Relaxed structures from a DFT study of these cases:
- a layer of atomic F on the W(110) surface; 5.3 F atoms/nm²
- subsurface interstitial F under the W(110) surface
- inward diffusion of F at the W(110) surface
- outward diffusion of F at the W(110) surface
- the transition state for diffusion of F into the W(110) surface

They can include metastable forms, forms that only their symmetry keeps from distorting, and reference structures, such as a clean host or a free molecule. Many lattices were held, and may come from another functional. Learned potentials proposed many of the starting structures, and made any amorphous part.

A slab (3 F and 48 W atoms), relaxed in rev-vdW-DF2 with the first 16 atoms held:
51
Lattice="7.7703 0 0 -2.5901 7.3259 0 0 0 24.7" pbc="T T F"
W 0 0 5.5
W 2.59 0.916 5.5
W 5.18 1.831 5.5
W 0 2.747 5.5
W 2.59 3.663 5.5
W 5.18 4.579 5.5
W 0 5.494 5.5
W 2.59 6.41 5.5
W 3.885 0 7.743
W 6.475 0.916 7.743
W 1.295 1.831 7.743
W 3.885 2.747 7.743
W -1.295 3.663 7.743
W 1.295 4.579 7.743
W 3.885 5.494 7.743
W -1.295 6.41 7.743
W 0 0.002 9.985
W 2.591 0.915 9.991
W 5.182 1.833 9.985
W -0.001 2.746 9.993
W 2.59 3.662 9.992
W 5.179 4.579 9.991
W -0.001 5.494 9.992
W 2.59 6.41 9.993
W 3.883 0.002 12.223
W 6.475 0.916 12.236
W 1.294 1.831 12.228
W 3.882 2.75 12.231
W 6.475 3.661 12.228
W 1.295 4.578 12.228
W 3.887 5.493 12.223
W -1.291 6.408 12.231
W 0.006 0.01 14.472
W 2.589 0.919 14.486
W 5.188 1.841 14.472
W 0.026 2.784 14.504
W 2.582 3.648 14.475
W 5.184 4.578 14.486
W -0.012 5.482 14.475
W 2.566 6.376 14.47
W 6.462 0.897 16.556
W 3.869 5.527 16.582
W 1.331 7.322 16.582
W 1.368 1.841 16.684
W 3.883 2.701 16.673
W -1.31 3.735 16.684
W -1.338 6.393 16.673
W 1.271 4.544 16.861
F 1.262 0.457 18.321
F 5.19 3.173 18.321
F 1.414 4.749 18.768

A slab (3 F and 48 W atoms), relaxed in rev-vdW-DF2 with the first 16 atoms held:
51
Lattice="7.7703 0 0 -2.5901 7.3259 0 0 0 24.7" pbc="T T F"
W 0 0 5.5
W 2.59 0.916 5.5
W 5.18 1.831 5.5
W 0 2.747 5.5
W 2.59 3.663 5.5
W 5.18 4.579 5.5
W 0 5.494 5.5
W 2.59 6.41 5.5
W 3.885 0 7.743
W 6.475 0.916 7.743
W 1.295 1.831 7.743
W 3.885 2.747 7.743
W -1.295 3.663 7.743
W 1.295 4.579 7.743
W 3.885 5.494 7.743
W -1.295 6.41 7.743
W 0 0 9.986
W 2.59 0.916 9.99
W 5.18 1.831 9.986
W -0.001 2.746 9.994
W 2.591 3.662 9.99
W 5.18 4.579 9.99
W -0.001 5.495 9.99
W 2.591 6.411 9.994
W 6.475 0.915 12.238
W 1.296 1.832 12.221
W 3.884 2.748 12.235
W -1.295 3.664 12.221
W 1.295 4.579 12.232
W 3.885 5.493 12.221
W -1.294 6.409 12.235
W 1.294 7.325 12.221
W 7.765 0.004 14.449
W 5.186 1.827 14.449
W 2.59 0.916 14.495
W 0.02 2.775 14.482
W 2.602 3.654 14.46
W 5.18 4.579 14.495
W -0.012 5.503 14.46
W 2.57 6.382 14.483
W 6.475 0.916 16.594
W 1.285 1.836 16.591
W -1.287 3.655 16.591
W 3.878 5.502 16.591
W 1.305 7.322 16.591
W 3.917 2.724 16.837
W 1.295 4.578 16.812
W -1.327 6.433 16.838
F 3.845 2.776 18.745
F 1.298 4.581 18.724
F -1.252 6.381 18.746

A slab (3 F and 48 W atoms), relaxed in rev-vdW-DF2 with the first 16 atoms held:
51
Lattice="7.7703 0 0 -2.5901 7.3259 0 0 0 24.7" pbc="T T F"
W 0 0 5.5
W 2.59 0.916 5.5
W 5.18 1.831 5.5
W 0 2.747 5.5
W 2.59 3.663 5.5
W 5.18 4.579 5.5
W 0 5.494 5.5
W 2.59 6.41 5.5
W 3.885 0 7.743
W 6.475 0.916 7.743
W 1.295 1.831 7.743
W 3.885 2.747 7.743
W -1.295 3.663 7.743
W 1.295 4.579 7.743
W 3.885 5.494 7.743
W -1.295 6.41 7.743
W 0 -0.001 9.99
W 2.59 0.916 9.99
W 5.181 1.829 9.986
W 0 2.747 9.991
W 2.59 3.663 9.992
W 5.18 4.578 9.992
W 0 5.494 9.991
W 2.59 6.412 9.986
W 3.886 0 12.235
W 6.475 0.916 12.235
W 1.293 1.834 12.226
W 3.886 2.747 12.226
W -1.293 3.66 12.223
W 1.293 4.581 12.223
W 3.884 5.494 12.226
W -1.293 6.408 12.226
W 0.006 0.006 14.463
W 2.584 0.909 14.463
W 5.197 1.843 14.497
W 0.009 2.765 14.497
W 2.586 3.657 14.459
W 5.184 4.584 14.459
W -0.009 5.476 14.497
W 2.573 6.398 14.497
W 1.284 1.816 16.615
W 3.857 2.779 16.569
W 3.913 5.461 16.569
W -1.284 6.424 16.615
W 3.852 0.003 16.662
W 6.508 0.911 16.662
W 6.449 3.676 16.868
W 1.321 4.564 16.868
F 5.182 0.453 18.299
F 6.39 3.599 18.772
F 1.377 4.639 18.772

A slab (3 F and 48 W atoms), relaxed in rev-vdW-DF2 with the first 16 atoms held:
51
Lattice="7.7703 0 0 -2.5901 7.3259 0 0 0 24.7" pbc="T T F"
W 0 0 5.5
W 2.59 0.916 5.5
W 5.18 1.831 5.5
W 0 2.747 5.5
W 2.59 3.663 5.5
W 5.18 4.579 5.5
W 0 5.494 5.5
W 2.59 6.41 5.5
W 3.885 0 7.743
W 6.475 0.916 7.743
W 1.295 1.831 7.743
W 3.885 2.747 7.743
W -1.295 3.663 7.743
W 1.295 4.579 7.743
W 3.885 5.494 7.743
W -1.295 6.41 7.743
W 0 0 9.989
W 2.59 0.918 9.993
W 5.179 1.829 9.986
W 0.001 2.748 9.991
W 2.589 3.661 9.989
W 5.181 4.579 9.993
W 0.001 5.495 9.991
W 2.591 6.412 9.987
W 3.886 0.004 12.23
W 6.478 0.916 12.238
W 1.296 1.834 12.23
W 3.886 2.747 12.235
W 6.476 3.657 12.218
W 1.297 4.58 12.226
W 3.884 5.493 12.223
W -1.293 6.411 12.229
W -0.009 5.497 14.447
W 0.002 0.017 14.468
W 2.588 0.921 14.5
W 5.184 1.827 14.496
W 0.012 2.76 14.502
W 2.581 3.655 14.496
W 5.183 4.576 14.458
W 2.578 6.396 14.492
W 6.443 3.659 16.623
W 3.932 5.449 16.575
W -1.276 6.403 16.612
W 1.299 7.237 16.629
W 6.513 0.956 16.698
W 1.271 1.763 16.684
W 3.884 2.83 16.657
W 1.251 4.634 16.849
F 5.109 0.479 18.281
F 2.698 2.164 18.267
F 1.334 4.505 18.75

A slab (3 F and 48 W atoms), relaxed in rev-vdW-DF2 with the first 16 atoms held:
51
Lattice="7.7703 0 0 -2.5901 7.3259 0 0 0 24.7" pbc="T T F"
W 0 0 5.5
W 2.59 0.916 5.5
W 5.18 1.831 5.5
W 0 2.747 5.5
W 2.59 3.663 5.5
W 5.18 4.579 5.5
W 0 5.494 5.5
W 2.59 6.41 5.5
W 3.885 0 7.743
W 6.475 0.916 7.743
W 1.295 1.831 7.743
W 3.885 2.747 7.743
W -1.295 3.663 7.743
W 1.295 4.579 7.743
W 3.885 5.494 7.743
W -1.295 6.41 7.743
W 7.769 0 9.989
W 2.592 0.915 9.989
W 5.18 1.83 9.989
W 0.001 2.748 9.99
W 2.589 3.664 9.992
W 5.181 4.579 9.99
W 0 5.495 9.993
W 2.591 6.412 9.991
W 3.888 0.001 12.237
W 6.474 0.915 12.237
W 1.297 1.831 12.226
W 3.883 2.748 12.229
W 6.472 3.664 12.223
W 1.299 4.582 12.228
W 3.881 5.494 12.228
W -1.29 6.409 12.225
W 2.596 0.917 14.483
W 5.174 1.818 14.496
W 0.02 2.777 14.469
W 2.597 3.67 14.489
W 5.173 4.561 14.459
W -0.004 5.502 14.473
W 2.566 6.38 14.53
W 5.168 7.316 14.463
W 6.551 0.945 16.615
W 1.255 1.826 16.578
W 6.456 3.66 16.61
W -1.29 6.4 16.603
W 3.766 0.002 16.723
W 3.928 2.786 16.688
W 3.899 5.418 16.655
W 1.223 4.56 16.875
F 3.119 6.945 18.084
F 3.73 1.436 18.322
F 1.383 4.664 18.78

A slab (3 F and 48 W atoms), relaxed in rev-vdW-DF2 with the first 16 atoms held:
51
Lattice="7.7703 0 0 -2.5901 7.3259 0 0 0 24.7" pbc="T T F"
W 0 0 5.5
W 2.59 0.916 5.5
W 5.18 1.831 5.5
W 0 2.747 5.5
W 2.59 3.663 5.5
W 5.18 4.579 5.5
W 0 5.494 5.5
W 2.59 6.41 5.5
W 3.885 0 7.743
W 6.475 0.916 7.743
W 1.295 1.831 7.743
W 3.885 2.747 7.743
W -1.295 3.663 7.743
W 1.295 4.579 7.743
W 3.885 5.494 7.743
W -1.295 6.41 7.743
W 0 0 9.986
W 2.591 0.916 9.992
W 5.18 1.829 9.987
W 0 2.748 9.991
W 2.59 3.663 9.991
W 5.18 4.579 9.99
W 0 5.496 9.989
W 2.589 6.411 9.991
W 3.887 0 12.228
W 6.474 0.914 12.24
W 1.296 1.829 12.22
W 3.888 2.748 12.228
W -1.293 3.66 12.217
W 1.297 4.579 12.231
W 3.885 5.495 12.224
W -1.294 6.409 12.234
W 0.002 0.005 14.465
W 2.599 0.941 14.483
W 5.188 1.817 14.481
W 0.012 2.767 14.481
W 2.579 3.663 14.458
W 5.166 4.554 14.478
W -0.009 5.506 14.462
W 2.572 6.391 14.505
W 1.282 1.815 16.6
W -1.286 3.654 16.603
W 3.917 5.436 16.57
W -1.277 6.416 16.619
W 1.272 7.296 16.639
W 6.514 0.932 16.667
W 3.882 2.768 16.809
W 1.262 4.572 16.856
F 5.3 0.171 18.254
F 3.873 2.649 18.717
F 1.424 4.617 18.757

A slab (3 F and 48 W atoms), relaxed in rev-vdW-DF2 with the first 16 atoms held:
51
Lattice="7.7703 0 0 -2.5901 7.3259 0 0 0 24.7" pbc="T T F"
W 0 0 5.5
W 2.59 0.916 5.5
W 5.18 1.831 5.5
W 0 2.747 5.5
W 2.59 3.663 5.5
W 5.18 4.579 5.5
W 0 5.494 5.5
W 2.59 6.41 5.5
W 3.885 0 7.743
W 6.475 0.916 7.743
W 1.295 1.831 7.743
W 3.885 2.747 7.743
W -1.295 3.663 7.743
W 1.295 4.579 7.743
W 3.885 5.494 7.743
W -1.295 6.41 7.743
W 0 -0.001 9.988
W 2.59 0.916 9.988
W 5.179 1.83 9.989
W 0 2.747 9.991
W 2.59 3.663 9.99
W 5.18 4.579 9.99
W 0 5.495 9.991
W 2.592 6.412 9.989
W 3.886 0.002 12.23
W 6.474 0.914 12.23
W 1.293 1.83 12.23
W 3.881 2.748 12.231
W 6.471 3.661 12.225
W 1.299 4.581 12.225
W 3.889 5.494 12.231
W -1.293 6.411 12.23
W 2.587 0.92 14.503
W 5.173 1.84 14.485
W -0.003 2.756 14.458
W 2.594 3.663 14.486
W 5.176 4.579 14.486
W 0.002 5.486 14.458
W 2.597 6.402 14.485
W -2.587 7.322 14.503
W 6.501 0.946 16.617
W -1.285 3.657 16.626
W 1.284 4.585 16.626
W 1.268 7.295 16.617
W 1.242 1.87 16.667
W 3.919 2.786 16.701
W 3.851 5.456 16.701
W -1.243 6.371 16.667
F 1.293 0.457 18.294
F 3.898 1.302 18.279
F 3.868 6.939 18.278

A slab (3 F and 48 W atoms), relaxed in rev-vdW-DF2 with the first 16 atoms held:
51
Lattice="7.7703 0 0 -2.5901 7.3259 0 0 0 24.7" pbc="T T F"
W 0 0 5.5
W 2.59 0.916 5.5
W 5.18 1.831 5.5
W 0 2.747 5.5
W 2.59 3.663 5.5
W 5.18 4.579 5.5
W 0 5.494 5.5
W 2.59 6.41 5.5
W 3.885 0 7.743
W 6.475 0.916 7.743
W 1.295 1.831 7.743
W 3.885 2.747 7.743
W -1.295 3.663 7.743
W 1.295 4.579 7.743
W 3.885 5.494 7.743
W -1.295 6.41 7.743
W 2.593 0.918 9.991
W 5.178 1.829 9.991
W 0.002 2.748 9.989
W 2.588 3.661 9.989
W 5.181 4.579 9.992
W 0 5.494 9.992
W 2.592 6.412 9.989
W 5.179 7.325 9.989
W 6.474 0.916 12.23
W 1.297 1.832 12.23
W 3.883 2.748 12.234
W 6.473 3.662 12.222
W 1.3 4.579 12.23
W 3.881 5.494 12.23
W -1.292 6.411 12.222
W 1.298 7.325 12.234
W 2.594 0.922 14.499
W 5.177 1.825 14.499
W 0.004 2.754 14.468
W 2.594 3.669 14.511
W 5.175 4.572 14.462
W 0.006 5.501 14.462
W 2.587 6.405 14.511
W 5.177 7.319 14.468
W 6.447 3.657 16.592
W -1.265 6.416 16.592
W 6.573 0.922 16.661
W 1.199 1.825 16.661
W 3.986 2.787 16.676
W 1.3 4.63 16.693
W 3.882 5.444 16.693
W 1.195 7.286 16.675
F 3.888 1.373 18.278
F 1.47 3.132 18.294
F 3.712 6.941 18.295

A slab (3 F and 48 W atoms), relaxed in rev-vdW-DF2 with the first 16 atoms held:
51
Lattice="7.7703 0 0 -2.5901 7.3259 0 0 0 24.7" pbc="T T F"
W 0 0 5.5
W 2.59 0.916 5.5
W 5.18 1.831 5.5
W 0 2.747 5.5
W 2.59 3.663 5.5
W 5.18 4.579 5.5
W 0 5.494 5.5
W 2.59 6.41 5.5
W 3.885 0 7.743
W 6.475 0.916 7.743
W 1.295 1.831 7.743
W 3.885 2.747 7.743
W -1.295 3.663 7.743
W 1.295 4.579 7.743
W 3.885 5.494 7.743
W -1.295 6.41 7.743
W 2.592 0.917 9.988
W 5.182 1.831 9.995
W 0.004 2.747 9.987
W 2.59 3.661 9.991
W 5.18 4.581 9.992
W -0.004 5.496 9.987
W 2.589 6.411 9.995
W 5.178 7.325 9.988
W 3.888 0 12.235
W 6.474 0.916 12.234
W 1.29 1.821 12.22
W 3.886 2.74 12.228
W 6.472 3.661 12.23
W 1.297 4.582 12.228
W 3.885 5.502 12.228
W -1.29 6.421 12.222
W 2.526 3.631 14.404
W 5.241 4.61 14.412
W 2.613 0.921 14.502
W 5.172 1.83 14.529
W -0.006 2.733 14.474
W 0.008 5.509 14.472
W 2.602 6.415 14.523
W 5.162 7.321 14.5
F 3.854 4.134 16.011
W 1.339 1.857 16.631
W -1.327 6.39 16.633
W 6.56 1.037 16.696
W -1.222 3.692 16.676
W 1.207 4.555 16.67
W 1.233 7.205 16.693
W 3.942 2.376 17.106
W 3.894 5.874 17.131
F 4.009 1.042 18.606
F 3.8 7.197 18.627

A slab (3 F and 48 W atoms), relaxed in rev-vdW-DF2 with the first 16 atoms held:
51
Lattice="7.7703 0 0 -2.5901 7.3259 0 0 0 24.7" pbc="T T F"
W 0 0 5.5
W 2.59 0.916 5.5
W 5.18 1.831 5.5
W 0 2.747 5.5
W 2.59 3.663 5.5
W 5.18 4.579 5.5
W 0 5.494 5.5
W 2.59 6.41 5.5
W 3.885 0 7.743
W 6.475 0.916 7.743
W 1.295 1.831 7.743
W 3.885 2.747 7.743
W -1.295 3.663 7.743
W 1.295 4.579 7.743
W 3.885 5.494 7.743
W -1.295 6.41 7.743
W 2.597 0.918 9.993
W 5.176 1.831 10.001
W -0.008 2.754 9.981
W 2.603 3.684 9.981
W 5.168 4.557 9.981
W 0.008 5.488 9.981
W 2.594 6.41 10.001
W 5.173 7.324 9.993
W 1.313 1.976 12.114
W -1.313 6.265 12.114
W 3.915 0.002 12.265
W 6.446 0.913 12.265
W 3.89 2.747 12.273
W 6.462 3.645 12.251
W 1.308 4.596 12.251
W 3.881 5.495 12.273
F 1.294 0.458 13.509
W -0.013 2.778 14.542
W 0.013 5.463 14.542
W 5.22 1.867 14.591
W 2.61 3.673 14.551
W 5.16 4.567 14.551
W 2.55 6.374 14.592
W 2.832 0.964 14.768
W 4.939 7.277 14.769
W 1.226 1.87 16.669
W 6.467 3.641 16.726
W 1.303 4.6 16.727
W -1.226 6.37 16.668
W 6.547 0.944 16.862
W 3.933 2.825 16.851
W 3.836 5.415 16.851
W 1.223 7.296 16.862
F 3.966 1.361 18.454
F 3.809 6.878 18.454

A slab (3 F and 48 W atoms), relaxed in rev-vdW-DF2 with the first 16 atoms held:
51
Lattice="7.7703 0 0 -2.5901 7.3259 0 0 0 24.7" pbc="T T F"
W 0 0 5.5
W 2.59 0.916 5.5
W 5.18 1.831 5.5
W 0 2.747 5.5
W 2.59 3.663 5.5
W 5.18 4.579 5.5
W 0 5.494 5.5
W 2.59 6.41 5.5
W 3.885 0 7.743
W 6.475 0.916 7.743
W 1.295 1.831 7.743
W 3.885 2.747 7.743
W -1.295 3.663 7.743
W 1.295 4.579 7.743
W 3.885 5.494 7.743
W -1.295 6.41 7.743
W 0.005 0.005 9.994
W 2.572 0.935 9.983
W 5.183 1.837 9.996
W -0.013 2.728 9.985
W 2.589 3.67 9.996
W 5.205 4.565 9.982
W 0.008 5.496 9.995
W 2.599 6.424 9.981
W 3.765 0.175 12.193
W 1.205 4.442 12.19
W 4.089 5.439 12.182
W 6.486 0.937 12.263
W 1.262 1.824 12.265
W 3.862 2.77 12.279
W 6.477 3.63 12.267
W -1.265 6.397 12.269
F 2.304 6.002 13.003
W 5.165 7.308 14.534
W 2.598 0.886 14.58
W 5.168 1.815 14.581
W -0.016 2.721 14.555
W 2.583 3.623 14.62
W 5.134 4.549 14.573
W -0.037 5.453 14.587
W 2.609 6.421 14.999
W 1.221 1.808 16.689
W 6.441 3.597 16.733
W -1.308 6.349 16.674
W 6.575 0.913 16.808
W 3.918 2.742 16.814
W 1.231 4.538 16.789
W 3.856 5.378 16.942
W 1.113 7.288 16.886
F 3.883 1.343 18.468
F 3.682 6.942 18.452

A slab (3 F and 48 W atoms), relaxed in rev-vdW-DF2 with the first 16 atoms held:
51
Lattice="7.7703 0 0 -2.5901 7.3259 0 0 0 24.7" pbc="T T F"
W 0 0 5.5
W 2.59 0.916 5.5
W 5.18 1.831 5.5
W 0 2.747 5.5
W 2.59 3.663 5.5
W 5.18 4.579 5.5
W 0 5.494 5.5
W 2.59 6.41 5.5
W 3.885 0 7.743
W 6.475 0.916 7.743
W 1.295 1.831 7.743
W 3.885 2.747 7.743
W -1.295 3.663 7.743
W 1.295 4.579 7.743
W 3.885 5.494 7.743
W -1.295 6.41 7.743
W 0 0.004 10.002
W 2.591 0.917 10.006
W 5.183 1.832 10.003
W -0.016 2.723 9.974
W 2.599 3.654 9.971
W 5.182 4.578 10.006
W -0.012 5.501 9.971
W 2.599 6.421 9.991
W 1.238 4.5 12.033
W 3.901 0.043 12.237
W 3.921 5.519 12.235
W 6.483 0.926 12.263
W 1.295 1.826 12.262
W 3.891 2.757 12.267
W 6.466 3.658 12.26
W -1.286 6.418 12.259
F 1.687 5.095 13.914
W 0.001 2.748 14.543
W 0.024 0.044 14.562
W 2.627 0.879 14.554
W 5.224 1.867 14.598
W 5.131 4.579 14.553
W -0.205 5.518 14.615
W 2.713 3.481 14.664
W 2.751 6.624 14.726
W 1.252 1.836 16.715
W -1.273 6.382 16.739
W 6.617 0.946 16.827
W -1.269 3.623 16.757
W 1.263 4.544 16.799
W 3.851 5.395 16.822
W 1.171 7.272 16.769
W 3.968 2.774 16.853
F 4.021 1.266 18.405
F 3.776 6.932 18.404

A slab (3 F and 48 W atoms), relaxed in rev-vdW-DF2 with the first 16 atoms held:
51
Lattice="7.7703 0 0 -2.5901 7.3259 0 0 0 24.7" pbc="T T F"
W 0 0 5.5
W 2.59 0.916 5.5
W 5.18 1.831 5.5
W 0 2.747 5.5
W 2.59 3.663 5.5
W 5.18 4.579 5.5
W 0 5.494 5.5
W 2.59 6.41 5.5
W 3.885 0 7.743
W 6.475 0.916 7.743
W 1.295 1.831 7.743
W 3.885 2.747 7.743
W -1.295 3.663 7.743
W 1.295 4.579 7.743
W 3.885 5.494 7.743
W -1.295 6.41 7.743
W 2.581 0.921 9.979
W 5.177 1.838 9.993
W 0.017 2.767 9.981
W 2.588 3.665 10.003
W 5.183 4.576 10.003
W -0.017 5.475 9.981
W 2.593 6.403 9.993
W -2.581 7.32 9.979
W 6.607 0.982 12.113
W 1.164 7.259 12.113
W 1.308 1.846 12.255
W 3.877 2.776 12.261
W 6.47 3.664 12.27
W 1.3 4.577 12.27
W 3.894 5.465 12.261
W -1.308 6.395 12.255
F 5.18 0.458 13.504
W 0.006 2.758 14.527
W -0.006 5.483 14.527
W 2.571 0.919 14.564
W 2.593 3.64 14.576
W 5.178 4.601 14.577
W -2.57 7.321 14.564
W 5.143 2.038 14.808
W 2.628 6.203 14.808
W 1.255 1.864 16.673
W -1.254 6.376 16.673
W 6.612 0.93 16.763
W -1.258 3.662 16.78
W 1.259 4.579 16.781
W 1.16 7.31 16.763
W 3.908 2.803 16.896
W 3.862 5.438 16.897
F 4.041 1.293 18.421
F 3.736 6.947 18.422

A slab (3 F and 48 W atoms), relaxed in rev-vdW-DF2 with the first 16 atoms held:
51
Lattice="7.7703 0 0 -2.5901 7.3259 0 0 0 24.7" pbc="T T F"
W 0 0 5.5
W 2.59 0.916 5.5
W 5.18 1.831 5.5
W 0 2.747 5.5
W 2.59 3.663 5.5
W 5.18 4.579 5.5
W 0 5.494 5.5
W 2.59 6.41 5.5
W 3.885 0 7.743
W 6.475 0.916 7.743
W 1.295 1.831 7.743
W 3.885 2.747 7.743
W -1.295 3.663 7.743
W 1.295 4.579 7.743
W 3.885 5.494 7.743
W -1.295 6.41 7.743
W -0.001 0 9.987
W 2.592 0.916 9.99
W 5.179 1.83 9.99
W 0 2.746 9.991
W 2.591 3.664 9.988
W 5.181 4.58 9.994
W 0 5.493 9.988
W 2.591 6.412 9.992
W 3.893 0 12.232
W 6.473 0.917 12.238
W 1.293 1.833 12.219
W 3.888 2.746 12.232
W 6.47 3.662 12.228
W 1.298 4.579 12.226
W 3.887 5.493 12.229
W -1.294 6.411 12.225
W 2.598 0.924 14.467
W 5.186 1.835 14.538
W -0.013 2.74 14.476
W 2.601 3.687 14.456
W 5.173 4.566 14.493
W -0.007 5.483 14.455
W 2.601 6.426 14.514
W 5.174 7.308 14.466
W 1.29 1.83 16.554
W 1.3 4.594 16.617
W -1.268 6.385 16.584
W 1.194 7.307 16.649
W 3.835 2.812 16.683
W -1.226 3.666 16.693
W 3.841 5.467 16.706
W 6.613 0.891 16.774
F 4.068 1.35 18.245
F 6.437 2.346 18.356
F 3.876 6.829 18.373

A slab (3 F and 48 W atoms), relaxed in rev-vdW-DF2 with the first 16 atoms held:
51
Lattice="7.7703 0 0 -2.5901 7.3259 0 0 0 24.7" pbc="T T F"
W 0 0 5.5
W 2.59 0.916 5.5
W 5.18 1.831 5.5
W 0 2.747 5.5
W 2.59 3.663 5.5
W 5.18 4.579 5.5
W 0 5.494 5.5
W 2.59 6.41 5.5
W 3.885 0 7.743
W 6.475 0.916 7.743
W 1.295 1.831 7.743
W 3.885 2.747 7.743
W -1.295 3.663 7.743
W 1.295 4.579 7.743
W 3.885 5.494 7.743
W -1.295 6.41 7.743
W 2.593 0.918 9.992
W 5.181 1.83 9.991
W 0 2.745 9.99
W 2.592 3.668 9.989
W 5.179 4.574 9.989
W 0 5.496 9.99
W 2.589 6.411 9.992
W 5.177 7.324 9.993
W 6.473 0.92 12.23
W 1.295 1.834 12.218
W 3.884 2.743 12.238
W -1.291 3.67 12.223
W 1.291 4.572 12.223
W 3.886 5.499 12.239
W -1.295 6.408 12.218
W 1.297 7.321 12.231
W 7.754 0.018 14.486
W 2.607 0.897 14.485
W 5.201 1.891 14.461
W 0.016 2.742 14.488
W 2.595 3.667 14.476
W 5.176 4.574 14.476
W -0.015 5.499 14.487
W 2.57 6.352 14.464
F 5.179 0.468 16.194
W 1.45 1.928 16.635
W -1.448 6.311 16.636
W 4.003 2.883 16.723
W -1.235 3.579 16.67
W 1.235 4.661 16.671
W 3.767 5.358 16.725
W 7.042 0.942 16.998
W 0.733 7.291 16.998
F 4.079 1.382 18.343
F 3.686 6.858 18.344
